Relaxed surfaces of AcFe2H6 (P6/mmm)

Miller indices refer to the conventional cell with roughly a = 4.5 Å, c = 4.7 Å. A slab's termination, or an adsorbate's site, needn't be the most stable one. Unless it was free, the lattice is the bulk crystal's, which may come from another functional.

A (10-11) slab (8 Ac, 16 Fe and 48 H atoms), relaxed in r2SCAN:
72
Lattice="4.5395 0 0 0 12.3055 0 0 0 26.4943" pbc="T T F"
H 0 5.096 7.686
H 2.27 11.249 7.686
H 1.143 2.312 7.919
H 3.397 2.312 7.919
H 1.127 8.464 7.919
H 3.413 8.464 7.919
Fe 0 3.472 8.373
Fe 2.27 9.624 8.373
Ac 0 0.032 8.736
Ac 2.27 6.185 8.736
Fe 2.27 2.668 9.208
Fe 0 8.821 9.208
H 2.27 0.971 9.489
H 1.168 3.982 9.48
H 3.371 3.982 9.48
H 0 7.124 9.489
H 1.102 10.135 9.48
H 3.438 10.135 9.48
H 2.27 2.665 10.944
H 0 8.818 10.944
H 1.149 5.872 11.016
H 3.391 5.872 11.016
H 1.121 12.024 11.016
H 3.418 12.024 11.016
Fe 2.27 0.972 11.229
Fe 0 7.124 11.229
Ac 0 3.631 11.734
Ac 2.27 9.784 11.734
Fe 0 0.147 12.222
Fe 2.27 6.299 12.222
H 1.126 1.4 12.431
H 3.413 1.4 12.431
H 1.144 7.552 12.431
H 3.396 7.552 12.431
H 2.27 4.631 12.563
H 0 10.783 12.563
H 0 0.139 13.931
H 2.27 6.292 13.931
H 1.144 3.37 14.064
H 3.396 3.37 14.064
H 1.126 9.523 14.064
H 3.413 9.523 14.064
Fe 2.27 4.623 14.272
Fe 0 10.776 14.272
Ac 2.27 1.138 14.761
Ac 0 7.291 14.761
Fe 0 3.798 15.265
Fe 2.27 9.951 15.265
H 0 2.105 15.55
H 1.149 5.051 15.478
H 3.391 5.051 15.478
H 2.27 8.258 15.55
H 1.121 11.204 15.478
H 3.418 11.204 15.478
H 1.102 0.788 17.014
H 3.438 0.788 17.014
H 0 3.799 17.006
H 1.168 6.941 17.014
H 3.371 6.941 17.014
H 2.27 9.952 17.006
Fe 0 2.101 17.286
Fe 2.27 8.254 17.286
Ac 2.27 4.737 17.758
Ac 0 10.89 17.758
Fe 2.27 1.298 18.122
Fe 0 7.451 18.122
H 1.127 2.458 18.575
H 3.413 2.458 18.575
H 1.143 8.611 18.575
H 3.397 8.611 18.575
H 0 5.826 18.808
H 2.27 11.979 18.808

A (11-22) slab (14 Ac, 28 Fe and 84 H atoms), relaxed in r2SCAN:
126
Lattice="7.8627 0 0 0 13.1161 0 0 0 27.1477" pbc="T T F"
H 0 2.716 7.763
H 0 9.274 7.763
H 1.976 4.806 8.427
H 5.887 4.806 8.427
H 1.976 11.364 8.427
H 5.887 11.364 8.427
H 2.016 1.762 8.668
H 5.846 1.762 8.668
H 2.016 8.32 8.668
H 5.846 8.32 8.668
Ac 0 0.068 8.814
Fe 1.224 3.271 8.849
Fe 6.639 3.271 8.849
Ac 0 6.626 8.814
Fe 1.224 9.829 8.849
Fe 6.639 9.829 8.849
H 3.931 0.956 9.515
H 3.931 7.514 9.515
H 0 4.215 9.58
H 0 10.773 9.58
Ac 3.931 4.99 10.21
Ac 3.931 11.548 10.21
H 1.969 0.128 10.346
H 5.894 0.128 10.346
Fe 2.619 1.709 10.282
Fe 5.244 1.709 10.282
H 2.027 3.303 10.339
H 5.836 3.303 10.339
H 1.969 6.686 10.346
H 5.894 6.686 10.346
Fe 2.619 8.267 10.282
Fe 5.244 8.267 10.282
H 2.027 9.861 10.339
H 5.836 9.861 10.339
H 3.931 2.477 11.03
H 3.931 9.035 11.03
H 0 5.899 11.191
H 0 12.457 11.191
Fe 1.314 0.13 11.941
Fe 6.549 0.13 11.941
H 1.977 1.706 11.885
H 5.886 1.706 11.885
Fe 1.314 6.688 11.941
Fe 6.549 6.688 11.941
H 1.977 8.264 11.885
H 5.886 8.264 11.885
Ac 0 3.405 11.968
H 1.994 5.124 12
H 5.869 5.124 12
Ac 0 9.963 11.968
H 1.994 11.682 12
H 5.869 11.682 12
H 0 0.939 12.684
H 0 7.497 12.684
H 3.931 4.355 12.786
H 3.931 10.913 12.786
H 1.99 0.131 13.51
H 5.872 0.131 13.51
H 1.99 6.689 13.51
H 5.872 6.689 13.51
Ac 3.931 1.845 13.574
H 1.99 3.558 13.637
H 5.872 3.558 13.637
Fe 2.627 5.124 13.574
Fe 5.236 5.124 13.574
Ac 3.931 8.403 13.574
H 1.99 10.116 13.637
H 5.872 10.116 13.637
Fe 2.627 11.682 13.574
Fe 5.236 11.682 13.574
H 3.931 5.892 14.362
H 3.931 12.45 14.362
H 0 2.751 14.464
H 0 9.309 14.464
H 1.994 5.123 15.148
H 5.869 5.123 15.148
H 1.994 11.681 15.148
H 5.869 11.681 15.148
Ac 0 0.284 15.18
Fe 1.314 3.559 15.207
Fe 6.549 3.559 15.207
Ac 0 6.843 15.18
Fe 1.314 10.117 15.207
Fe 6.549 10.117 15.207
H 1.977 1.984 15.263
H 5.886 1.984 15.263
H 1.977 8.542 15.263
H 5.886 8.542 15.263
H 0 4.348 15.956
H 0 10.906 15.956
H 3.931 1.213 16.118
H 3.931 7.771 16.118
H 2.027 0.387 16.809
H 5.836 0.387 16.809
H 1.969 3.561 16.802
H 5.894 3.561 16.802
H 2.027 6.945 16.809
H 5.836 6.945 16.809
H 1.969 10.119 16.802
H 5.894 10.119 16.802
Fe 2.619 1.98 16.865
Fe 5.244 1.98 16.865
Ac 3.931 5.258 16.938
Fe 2.619 8.538 16.865
Fe 5.244 8.538 16.865
Ac 3.931 11.816 16.938
H 3.931 2.733 17.633
H 0 6.032 17.567
H 3.931 9.291 17.633
H 0 12.59 17.567
Fe 1.224 0.418 18.299
Fe 6.639 0.418 18.299
Ac 0 3.622 18.333
Fe 1.224 6.976 18.299
Fe 6.639 6.976 18.299
Ac 0 10.18 18.333
H 2.016 1.928 18.48
H 5.846 1.928 18.48
H 2.016 8.486 18.48
H 5.846 8.486 18.48
H 1.976 5.441 18.72
H 5.887 5.441 18.72
H 1.976 11.999 18.72
H 5.887 11.999 18.72
H 0 0.973 19.385
H 0 7.531 19.385

A (20-23) slab (10 Ac, 20 Fe and 60 H atoms, net moment 0.7 μB), relaxed in r2SCAN with the first 35 atoms held:
90
Lattice="4.5395 0 0 2.2698 15.1229 0 0 0 28.585" pbc="T T F"
Fe 2.27 0.459 12.037
H 2.27 2.168 12.072
H 3.405 9.73 12.072
H 5.674 9.73 12.072
H 1.135 5.29 12.822
H 3.405 5.29 12.822
H 2.27 12.851 12.822
Fe 2.27 14.56 12.857
Ac 4.54 2.963 13.062
H 1.135 0.635 13.303
H 3.405 0.635 13.303
Fe 4.54 6.488 13.267
H 4.54 8.197 13.303
H 2.27 3.757 14.052
Fe 2.27 5.466 14.087
H 3.405 11.318 14.052
H 5.674 11.318 14.052
Ac 2.27 8.991 14.292
H 1.135 6.664 14.533
H 3.405 6.664 14.533
Fe 2.27 12.516 14.498
H 2.27 14.225 14.533
H 1.135 2.224 15.282
H 3.405 2.224 15.282
H 4.54 9.785 15.282
Fe 4.54 11.494 15.318
Ac 4.54 15.019 15.523
Fe 2.27 3.422 15.728
H 2.27 5.131 15.763
H 3.405 12.692 15.763
H 5.674 12.692 15.763
H 4.54 0.691 16.513
Fe 4.54 2.4 16.548
H 3.405 8.252 16.513
H 5.674 8.252 16.513
H 3.374 11.733 7.82
H 5.705 11.733 7.82
H 4.54 14.351 8.225
Ac 4.54 9.49 8.358
Fe 4.54 12.643 8.601
H 1.15 2.442 9.042
H 3.389 2.442 9.042
H 2.27 9.982 9.085
Fe 2.27 11.703 9.192
Ac 4.54 0.067 9.397
H 4.54 5.192 9.406
Fe 4.54 3.463 9.738
H 3.369 12.931 9.744
H 5.71 12.931 9.744
H 2.27 0.805 10.335
H 3.407 8.342 10.297
H 5.672 8.342 10.297
Fe 2.27 2.517 10.383
Ac 2.27 5.972 10.606
Fe 2.27 9.536 10.793
H 1.164 3.737 10.922
H 3.376 3.737 10.922
H 2.27 11.282 10.881
H 4.54 6.806 11.588
Fe 4.54 8.529 11.591
H 3.389 14.407 11.58
H 5.69 14.407 11.58
Ac 4.54 12.079 11.868
Ac 4.54 5.955 16.756
H 1.147 3.583 16.997
H 3.392 3.583 16.997
Fe 4.539 9.473 16.975
H 4.539 11.177 17.017
H 2.271 6.747 17.705
H 3.372 14.233 17.665
H 5.708 14.233 17.665
Fe 2.27 8.435 17.779
Ac 2.27 11.924 17.971
Fe 4.54 0.337 18.196
H 4.54 2.053 18.247
H 3.403 9.592 18.271
H 5.676 9.592 18.27
H 1.201 5.104 18.817
H 3.339 5.103 18.818
Fe 4.54 14.505 18.856
Ac 2.27 2.843 19.204
H 4.539 12.781 19.195
Fe 2.27 6.31 19.334
H 2.267 7.995 19.393
H 1.123 0.426 19.528
H 3.417 0.426 19.528
Fe 4.54 5.388 19.999
H 4.54 3.646 20.364
H 1.204 6.414 20.606
H 3.34 6.419 20.603

A (10-10) slab (6 Ac, 12 Fe and 36 H atoms), relaxed in r2SCAN:
54
Lattice="4.5395 0 0 0 9.4659 0 0 0 28.9045" pbc="T T F"
Fe 2.27 2.366 8.35
H 1.09 1.211 8.498
H 3.45 1.211 8.498
H 1.09 3.522 8.498
H 3.45 3.522 8.498
Fe 0 2.366 9.289
H 0 6.059 10.527
H 0 8.14 10.527
Ac 2.27 0.083 10.572
H 0 1.231 10.572
H 0 3.502 10.572
Ac 2.27 4.65 10.572
Fe 0 7.099 11.769
Fe 0 2.366 11.913
H 1.096 6.025 12.444
H 3.443 6.025 12.444
H 1.096 8.174 12.444
H 3.443 8.174 12.444
H 1.152 1.252 12.517
H 3.387 1.252 12.517
H 1.152 3.481 12.517
H 3.387 3.481 12.517
Fe 2.27 7.099 13.069
Fe 2.27 2.366 13.183
H 2.27 6.008 14.384
H 2.27 8.191 14.384
Ac 0 0 14.452
H 2.27 1.275 14.519
H 2.27 3.458 14.519
Ac 0 4.733 14.452
Fe 2.27 7.099 15.72
Fe 2.27 2.366 15.834
H 1.152 5.985 16.386
H 3.387 5.985 16.386
H 1.152 8.214 16.386
H 3.387 8.214 16.386
H 1.096 1.292 16.459
H 3.443 1.292 16.459
H 1.096 3.441 16.459
H 3.443 3.441 16.459
Fe 0 7.099 16.99
Fe 0 2.366 17.134
Ac 2.27 4.816 18.331
H 0 5.964 18.331
H 0 8.235 18.331
Ac 2.27 9.383 18.331
H 0 1.326 18.376
H 0 3.407 18.376
Fe 0 7.099 19.614
H 1.09 5.944 20.405
H 3.45 5.944 20.405
H 1.09 8.255 20.405
H 3.45 8.255 20.405
Fe 2.27 7.099 20.553
